Relaxed point defects in LiAg2P3S9 (C2/m)

Each is one defect in a periodic cell, named by the atoms that it adds and removes. Nearby atoms may have rearranged, and its site needn't be the most stable one. Unless it was free, the lattice is the bulk crystal's, which may come from another functional.

Si in place of one P atom (Ag12Li6P17S54Si, charge -1), relaxed in r2SCAN+rVV10:
90
Lattice="11.2353 0 0.0022 5.6176 10.3617 0.0011 -0.8395 0 16.0845" pbc="T T T"
Li 5.579 5.149 0.036
Li 11.204 5.215 0.025
Li 5.614 1.756 0.068
Li 11.227 8.607 0.084
Li 11.105 1.656 0.183
Li 5.492 8.706 0.166
S 7.501 3.503 0.407
S 13.118 6.862 0.405
S 1.927 0.001 0.455
P 2.885 3.455 1.397
P 8.501 6.903 1.398
P 14.144 10.359 1.455
S 6.546 0.004 1.637
S 12.16 3.465 1.633
S 6.542 6.904 1.633
S 9.39 1.574 2.546
S 3.79 1.895 2.533
S 9.412 8.461 2.531
S 15.003 8.779 2.546
S 3.771 5.004 2.571
S 9.385 5.351 2.572
S 6.569 3.431 3.686
S 12.186 6.929 3.686
S 6.692 10.359 3.673
P 4.585 3.436 3.763
P 10.202 6.919 3.763
Si 15.868 10.356 3.81
S 10.755 3.489 5.013
S 5.135 6.874 5.016
S 10.718 10.361 5.018
Ag 7.326 1.484 5.284
Ag 1.652 1.887 5.261
Ag 12.884 4.994 5.337
Ag 7.262 5.368 5.335
Ag 7.275 8.474 5.269
Ag 12.945 8.872 5.283
S 3.733 3.42 5.586
S 9.35 6.933 5.586
S 14.997 10.356 5.711
P 9.964 3.468 6.85
P 4.342 -0.001 6.866
P 4.345 6.893 6.852
S 7.989 3.474 7.03
S 13.605 6.88 7.034
S 2.38 -0.001 7.098
S 5.226 1.557 8.029
S 10.814 1.902 8.019
S 10.814 5.015 8.042
S 5.195 5.349 8.049
S 5.193 8.462 8.019
S 10.842 8.806 8.036
S 2.402 3.451 9.039
S 8.017 6.921 9.04
S 8.028 0.003 9.074
P 6.047 0.002 9.215
P 11.655 3.45 9.203
P 6.034 6.916 9.207
S 1.017 0.004 10.489
S 6.647 3.447 10.454
S 12.264 6.922 10.453
Ag 3.126 1.541 10.722
Ag 8.762 1.913 10.738
Ag 8.751 4.994 10.699
Ag 3.132 5.372 10.705
Ag 14.377 8.456 10.748
Ag 8.746 8.828 10.724
S 5.245 0.003 11.06
S 10.876 3.451 11.056
S 5.256 6.915 11.06
P 0.204 0.004 12.329
P 5.828 3.461 12.29
P 11.445 6.906 12.288
S 9.454 0.004 12.425
S 3.844 3.465 12.391
S 9.461 6.897 12.389
S 1.024 1.559 13.52
S 6.639 1.913 13.501
S 6.665 5.024 13.461
S 12.28 5.344 13.459
S 12.257 8.455 13.5
S 6.637 8.809 13.521
S 9.461 3.44 14.544
S 3.843 6.918 14.54
S 9.466 10.358 14.53
P 1.879 0.002 14.71
P 7.49 3.474 14.683
P 13.107 6.892 14.682
S 2.806 3.461 15.64
S 8.422 6.898 15.64
S 8.414 -0.001 15.665

Si in place of one P atom (Ag12Li6P17S54Si, charge +1), relaxed in r2SCAN+rVV10:
90
Lattice="11.2353 0 0.0022 5.6176 10.3617 0.0011 -0.8395 0 16.0845" pbc="T T T"
Li 5.585 5.126 0.001
Li 11.233 8.572 0.044
Li 11.105 1.648 0.15
Li 5.611 1.749 0.056
Li 5.518 8.668 0.092
S 7.514 3.477 0.398
S 13.137 6.841 0.386
S 7.538 10.347 0.457
P 2.83 3.441 1.405
P 8.452 6.886 1.403
P 14.079 10.332 1.474
S 12.108 3.445 1.643
S 6.493 6.882 1.63
S 12.102 10.334 1.64
S 9.303 1.557 2.597
S 3.737 1.891 2.574
S 3.705 4.999 2.597
S 9.334 5.332 2.595
S 9.349 8.441 2.574
S 14.922 8.751 2.603
S 6.513 3.46 3.685
S 12.134 6.882 3.69
P 4.522 3.443 3.773
P 10.144 6.892 3.773
S 6.569 10.343 3.777
Si 15.729 10.335 3.853
S 10.815 3.435 5.003
S 5.184 6.896 4.988
S 10.875 10.353 5.005
Ag 7.348 1.582 5.244
Ag 1.711 1.852 5.266
Ag 7.286 5.365 5.294
Ag 7.315 8.475 5.293
Ag 12.955 8.757 5.262
Ag 12.882 4.981 5.359
S 3.736 3.421 5.631
S 9.354 6.913 5.63
S 14.901 10.347 5.78
P 4.455 -0.001 6.847
P 10.015 3.445 6.84
P 4.405 6.898 6.831
S 8.029 3.467 6.973
S 13.654 6.867 6.984
S 8.087 10.35 6.978
S 5.248 1.558 8.038
S 10.828 1.889 8.042
S 10.828 5.001 8.028
S 5.237 5.354 8.021
S 5.212 8.468 8.014
S 10.877 8.81 8.048
S 8.035 0.016 9.137
S 2.408 3.455 9.069
S 8.035 6.934 9.059
P 11.66 3.448 9.224
P 6.052 6.921 9.211
P 6.055 0.01 9.257
S 6.668 3.449 10.435
S 12.273 6.94 10.427
S 1.047 0.013 10.474
Ag 8.733 5.012 10.749
Ag 3.132 5.381 10.714
Ag 3.107 1.577 10.797
Ag 8.76 1.909 10.806
Ag 14.372 8.463 10.81
Ag 8.737 8.817 10.765
S 5.253 6.911 11.05
S 5.219 0.011 11.077
S 10.862 3.462 11.063
P 0.256 0.003 12.332
P 5.867 3.46 12.288
P 11.476 6.91 12.279
S 9.5 0.001 12.423
S 3.879 3.481 12.389
S 9.487 6.904 12.388
S 12.304 5.339 13.429
S 1.057 1.554 13.523
S 6.662 1.902 13.484
S 6.695 5.014 13.46
S 12.285 8.451 13.49
S 6.667 8.803 13.516
S 9.488 3.419 14.525
S 3.87 6.895 14.501
S 9.488 10.348 14.534
P 7.52 3.456 14.681
P 13.137 6.878 14.666
P 7.523 10.354 14.725
S 2.787 3.441 15.665
S 8.411 6.887 15.663
S 14.024 10.334 15.71
Li 10.369 5.199 16.084

Si in place of one P atom (Ag12Li6P17S54Si, atomic moments summing to 0.8 μB), relaxed in r2SCAN+rVV10:
90
Lattice="11.2353 0 0.0022 5.6176 10.3617 0.0011 -0.8395 0 16.0845" pbc="T T T"
Li 5.567 5.147 0.033
Li 11.19 5.22 0.021
Li 5.593 1.768 0.071
Li 11.207 8.597 0.084
Li 11.09 1.669 0.175
Li 5.473 8.694 0.165
S 1.899 0 0.447
S 7.497 3.495 0.399
S 13.113 6.869 0.394
P 8.486 -0.001 1.448
P 2.855 3.46 1.399
P 8.473 6.901 1.399
S 6.511 0.004 1.643
S 12.134 3.47 1.642
S 6.516 6.897 1.644
S 3.762 1.9 2.545
S 9.385 8.459 2.545
S 14.965 8.774 2.546
S 9.35 1.58 2.551
S 3.745 5.013 2.575
S 9.364 5.345 2.571
S 6.545 3.453 3.675
S 12.166 6.903 3.674
S 6.616 10.355 3.729
P 4.558 3.447 3.757
P 10.179 6.909 3.755
Si 15.78 10.355 3.813
S 5.211 0 5.002
S 10.785 3.459 5.005
S 5.167 6.894 5.002
Ag 7.335 1.559 5.278
Ag 1.684 1.871 5.263
Ag 12.883 4.988 5.347
Ag 7.28 5.37 5.32
Ag 7.294 8.481 5.285
Ag 12.952 8.797 5.263
S 3.74 3.426 5.597
S 9.362 6.926 5.596
S 14.934 10.353 5.728
P 4.421 -0.001 6.847
P 9.995 3.454 6.845
P 4.38 6.9 6.843
S 8.012 3.472 7.001
S 13.632 6.881 7.002
S 8.057 10.359 6.999
S 5.237 1.557 8.031
S 10.823 1.891 8.028
S 10.824 5.005 8.034
S 5.212 5.352 8.035
S 5.208 8.467 8.019
S 10.856 8.806 8.036
S 2.412 3.451 9.047
S 8.032 6.919 9.045
S 8.032 0.006 9.096
P 6.054 0.002 9.235
P 11.666 3.445 9.211
P 6.051 6.917 9.208
S 6.652 3.446 10.444
S 12.266 6.928 10.443
S 1.036 0.006 10.473
Ag 8.745 4.992 10.73
Ag 3.134 5.378 10.716
Ag 3.118 1.56 10.766
Ag 8.759 1.912 10.773
Ag 14.375 8.457 10.781
Ag 8.74 8.813 10.754
S 5.234 0.003 11.065
S 10.88 3.452 11.057
S 5.264 6.915 11.054
P 0.233 0.005 12.321
P 5.844 3.461 12.288
P 11.457 6.909 12.286
S 9.48 0.003 12.418
S 3.858 3.473 12.394
S 9.471 6.895 12.394
S 1.043 1.561 13.511
S 6.65 1.907 13.49
S 6.676 5.023 13.457
S 12.293 5.347 13.451
S 12.269 8.462 13.488
S 6.659 8.808 13.509
S 9.468 3.439 14.543
S 3.85 6.924 14.54
S 9.466 10.36 14.551
P 1.879 0.002 14.713
P 7.496 3.469 14.678
P 13.113 6.899 14.674
S 2.786 3.461 15.648
S 8.401 6.903 15.647
S 8.391 0.003 15.67
